Relaxed crystal structures

Mn2HfO6 (P-31m), relaxed in r2SCAN+U:
{"group": "P-31m", "cell": {"a": 4.852, "c": 4.532}, "sites": [["Hf", "1a", 0, 0, 0], ["Mn", "2d", "1/3", "2/3", 0.5], ["O", "6k", 0.3503, 0, 0.2713]]}

Mn2SnO6 (P-31m), relaxed in r2SCAN+U:
{"group": "P-31m", "cell": {"a": 4.862, "c": 4.423}, "sites": [["Sn", "1a", 0, 0, 0], ["Mn", "2d", "1/3", "2/3", 0.5], ["O", "6k", 0.3526, 0, 0.2667]]}

Be2Mn3O8 (R-3m), relaxed in r2SCAN+U:
{"group": "R-3m", "cell": {"a": 5.533, "c": 12.858}, "sites": [["Be", "6c", 0, 0, 0.3903], ["Mn", "9d", 0.5, 0, 0.5], ["O", "6c", 0, 0, 0.2488], ["O", "18h", 0.8339, 0.1661, 0.4223]]}

NiMnO3 (Pnma), relaxed in r2SCAN+U:
{"group": "Pnma", "cell": {"a": 5.125, "b": 7.208, "c": 4.942}, "sites": [["Ni", "4c", 0.041, 0.25, 0.9898], ["Mn", "4b", 0, 0, 0.5], ["O", "4c", 0.4418, 0.25, 0.1257], ["O", "8d", 0.3099, 0.0646, 0.6819]]}
